Relaxed point defects in TiW7 (Im-3m)

Each is one defect in a periodic cell, named by the atoms that it adds and removes. Nearby atoms may have rearranged, and its site needn't be the most stable one. Unless it was free, the lattice is the bulk crystal's, which may come from another functional.

One interstitial H atom (HTi4W28), relaxed in r2SCAN with the lattice free:
33
Lattice="-6.3362 -0.0015 6.3357 0 6.3351 6.3342 -6.3362 0.0015 -6.3357" pbc="T T T"
W -6.335 3.14 -3.173
W -7.92 1.56 -1.59
W -4.75 1.56 -1.59
W -9.509 3.148 -0.007
W -3.16 3.148 -0.007
W -6.335 3.154 -0.014
Ti -6.335 6.312 0
H -6.335 0.753 1.559
W -11.088 1.563 1.58
W -7.963 1.581 1.575
W -4.706 1.581 1.575
W -1.582 1.563 1.58
W -7.92 4.73 1.579
W -4.75 4.73 1.579
Ti -9.51 3.148 3.165
Ti -3.16 3.148 3.165
W -6.335 3.152 3.169
W -9.5 6.312 3.163
W -6.335 6.309 3.158
W -3.17 6.312 3.163
W -7.92 1.56 4.748
W -4.75 1.56 4.748
W -7.922 4.723 4.74
W -4.748 4.723 4.74
W -11.086 4.724 4.754
W -1.584 4.724 4.754
W -6.335 3.141 6.33
W -9.505 6.309 6.327
Ti -6.335 6.282 6.278
W -3.165 6.309 6.327
W -7.922 4.719 7.914
W -4.748 4.719 7.914
W -6.335 6.282 9.55

One interstitial N atom (NTi8W56), relaxed in r2SCAN with the lattice free:
65
Lattice="6.32 6.32 -6.3782 6.32 6.32 6.3782 6.32 -6.32 6.3782" pbc="T T T"
W 4.745 1.586 -1.595
W 7.899 1.586 -1.595
W 11.039 1.613 -1.556
W 7.925 4.727 -1.643
W 3.175 0.01 0.01
Ti 6.322 0.01 0.004
W 9.468 0.01 0.01
W 6.322 3.162 -0.036
W 9.471 3.181 0.005
W 12.642 3.183 0.01
W 9.489 6.33 -0.036
Ti 12.642 6.33 0.004
W 12.642 9.476 0.01
Ti 12.642 0.01 0.05
W 4.751 1.607 1.594
W 7.893 1.607 1.594
W 11.049 1.602 1.591
W 7.871 4.78 1.573
W 11.044 4.758 1.594
W 11.044 7.901 1.594
W 12.642 0.01 3.141
Ti 3.166 -3.154 3.186
W 6.322 -3.155 3.203
Ti 9.478 -3.154 3.186
W 3.173 0.01 3.171
W 6.322 0.01 3.183
W 9.471 0.01 3.171
W 6.322 3.174 3.203
Ti 9.478 3.173 3.186
W 12.642 3.181 3.171
W 9.477 6.33 3.203
W 12.642 6.33 3.183
W 15.807 6.33 3.203
W 12.642 9.479 3.171
W 11.039 -1.593 4.736
W 11.039 1.613 4.736
W 14.245 1.613 4.736
W 7.925 -4.707 4.823
W 4.745 -1.568 4.783
W 7.899 -1.568 4.783
W 4.745 1.587 4.783
W 7.899 1.587 4.783
W 7.925 4.726 4.823
W 17.359 4.726 4.823
W 11.065 4.753 4.783
W 14.219 4.753 4.783
Ti 12.642 0.01 6.053
W 9.474 0.01 6.343
W 12.642 3.177 6.343
W 9.493 -3.139 6.383
W 9.493 3.158 6.383
W 15.791 3.158 6.383
N 12.642 0.01 7.929
W 7.914 -4.718 7.969
W 7.919 -1.562 7.973
W 11.092 -1.54 7.951
W 7.919 1.581 7.973
W 11.092 1.559 7.951
W 14.191 1.559 7.951
W 7.914 4.737 7.969
W 11.071 4.732 7.973
W 14.213 4.732 7.973
W 17.369 4.737 7.969
Ti 9.486 -3.146 9.564
W 12.642 0.01 9.87

One interstitial Zn atom (Ti8W56Zn), relaxed in r2SCAN with the lattice free:
65
Lattice="6.3466 6.3466 -6.4009 6.3466 6.3466 6.4009 6.3466 -6.3466 6.4009" pbc="T T T"
Ti 9.505 3.2 -3.189
W 7.978 4.727 -1.692
W 4.774 1.592 -1.592
W 7.923 1.592 -1.592
W 11.112 4.782 -1.592
W 11.112 7.931 -1.592
W 11.071 1.634 -1.534
W 3.202 0.01 0.016
Ti 6.348 0.01 0.002
W 9.495 0.01 0.016
W 6.348 3.193 -0.016
W 9.524 3.181 0.006
W 12.695 3.21 0.016
W 9.511 6.356 -0.016
W 12.695 9.503 0.016
Ti 12.695 0.01 0.082
W 4.776 -1.576 1.603
W 7.921 -1.576 1.603
W 4.776 1.596 1.603
W 7.921 1.596 1.603
W 11.094 1.611 1.585
W 8.024 4.681 1.621
W 11.109 4.784 1.603
W 14.281 4.784 1.603
W 11.109 7.928 1.603
W 14.281 7.928 1.603
W 12.695 0.01 3.069
W 6.348 -3.16 3.221
Ti 9.539 -3.146 3.212
W 3.197 0.01 3.172
W 6.348 0.01 3.202
W 9.5 0.01 3.172
W 6.348 3.179 3.221
Ti 9.539 3.166 3.212
W 12.695 3.205 3.172
Ti 15.851 3.166 3.212
W 9.526 6.356 3.221
W 12.695 6.356 3.202
W 15.864 6.356 3.221
W 12.695 9.507 3.172
W 11.065 -1.62 4.709
W 11.065 1.639 4.709
W 14.325 1.639 4.709
W 7.931 -1.565 4.809
W 7.931 1.584 4.809
W 11.121 4.774 4.809
W 14.27 4.774 4.809
W 7.973 -4.712 4.867
W 7.973 4.732 4.867
W 17.417 4.732 4.867
Ti 12.695 0.01 5.742
W 9.52 -3.166 6.406
Ti 6.348 0.01 6.403
W 9.532 0.01 6.385
W 9.52 3.185 6.406
W 12.695 3.173 6.385
W 15.87 3.185 6.406
Zn 12.695 0.01 7.844
W 7.95 -4.735 7.986
W 11.02 -1.666 8.022
W 11.02 1.685 8.022
W 14.371 1.685 8.022
W 7.95 4.755 7.986
W 17.44 4.755 7.986
W 12.695 0.01 10.097

One interstitial B atom (BTi8W56), relaxed in r2SCAN with the lattice free:
65
Lattice="6.3223 6.3223 -6.3967 6.3223 6.3223 6.3968 6.3223 -6.3223 6.3967" pbc="T T T"
W 7.868 4.705 -4.739
W 9.485 6.319 -3.135
W 4.732 4.723 -1.602
W 7.889 4.723 -1.604
W 9.485 6.319 -0.074
Ti 0.01 -0.003 0.009
Ti 6.316 -0.003 0.009
W 3.163 3.15 0.021
W 6.316 3.146 -0.008
W 9.485 3.14 -0.021
W 3.163 -0.003 0.386
W 7.871 4.701 1.531
W 11.099 4.701 1.531
W 11.099 7.937 1.531
W 7.909 1.573 1.594
W 11.062 1.573 1.594
W 4.781 -1.617 1.658
W 4.781 1.611 1.658
W 14.19 1.611 1.658
W 9.485 6.319 2.803
W 6.342 -0.003 3.209
W 9.485 -0.003 3.198
W 12.629 -0.003 3.209
W 6.336 3.166 3.197
Ti 9.485 3.166 3.18
W 12.635 3.166 3.197
Ti 15.808 3.176 3.212
W 6.332 6.319 3.168
W 12.638 6.319 3.168
Ti 9.485 9.472 3.18
W 12.635 9.472 3.197
Ti 15.808 9.462 3.212
W 4.759 -1.599 4.793
W 7.916 -1.599 4.795
W 4.759 1.593 4.793
W 7.916 1.593 4.795
W 11.054 1.593 4.795
W 14.211 1.593 4.793
W 4.759 4.75 4.79
W 7.926 4.759 4.793
W 11.045 4.759 4.793
W 14.212 4.75 4.79
B 9.485 6.319 4.793
W 7.926 7.879 4.793
W 11.045 7.879 4.793
W 14.212 7.888 4.79
W 6.332 -3.176 6.388
Ti 6.342 -0.003 6.374
W 9.485 -0.003 6.391
Ti 12.629 -0.003 6.374
W 6.332 3.17 6.389
W 9.485 3.166 6.417
W 12.639 3.17 6.389
W 15.808 3.176 6.376
W 15.808 6.319 6.387
W 14.194 1.614 7.928
W 7.908 -1.58 7.991
W 11.062 -1.58 7.991
W 7.908 1.574 7.991
W 11.062 1.574 7.991
W 14.231 4.742 7.991
W 17.384 4.742 7.991
W 9.485 -0.003 9.591
W 12.658 3.15 9.594
W 11.081 1.566 11.187

One interstitial O atom (OTi8W56), relaxed in r2SCAN with the lattice free:
65
Lattice="6.3235 6.3236 -6.3758 6.3236 6.3235 6.3759 6.3236 -6.3236 6.3758" pbc="T T T"
W 4.747 1.587 -1.594
W 7.904 1.587 -1.594
W 11.051 1.607 -1.562
W 7.925 4.733 -1.637
W 3.174 0.01 0.009
Ti 6.325 0.01 0.002
W 9.477 0.01 0.009
W 6.325 3.163 -0.032
W 9.479 3.18 0.01
W 12.649 3.182 0.009
W 9.496 6.333 -0.032
W 12.649 9.485 0.009
Ti 12.649 0.01 0.053
W 4.752 1.602 1.594
W 7.899 1.602 1.594
W 11.058 1.601 1.59
W 7.913 4.746 1.571
W 11.056 4.76 1.594
W 11.056 7.907 1.594
W 12.649 0.01 3.144
Ti 3.165 -3.154 3.185
W 6.325 -3.154 3.199
Ti 9.486 -3.154 3.185
W 3.173 0.01 3.172
W 6.325 0.01 3.182
W 9.478 0.01 3.172
W 6.325 3.174 3.199
Ti 9.486 3.173 3.185
W 12.649 3.181 3.172
W 9.485 6.333 3.199
W 12.649 6.333 3.182
W 15.813 6.333 3.199
W 12.649 9.486 3.172
W 11.049 -1.59 4.739
W 11.049 1.609 4.739
W 14.249 1.609 4.739
W 7.923 -4.716 4.814
W 4.748 -1.569 4.782
W 7.903 -1.569 4.782
W 4.748 1.588 4.782
W 7.903 1.588 4.782
W 7.923 4.735 4.814
W 17.375 4.735 4.814
W 11.07 4.756 4.782
W 14.228 4.756 4.782
Ti 12.649 0.01 6.052
W 9.479 0.01 6.343
W 12.649 3.18 6.343
W 9.495 -3.144 6.385
Ti 6.325 0.01 6.378
W 9.495 3.163 6.385
W 15.803 3.163 6.385
W 11.062 -1.578 7.947
O 12.649 0.01 7.91
W 11.062 1.597 7.947
W 14.236 1.597 7.947
W 7.917 -4.723 7.966
W 7.918 -1.564 7.97
W 7.918 1.583 7.97
W 7.917 4.742 7.966
W 11.075 4.741 7.97
W 14.223 4.741 7.97
W 17.381 4.742 7.966
Ti 9.489 -3.151 9.561
W 12.649 0.01 9.862
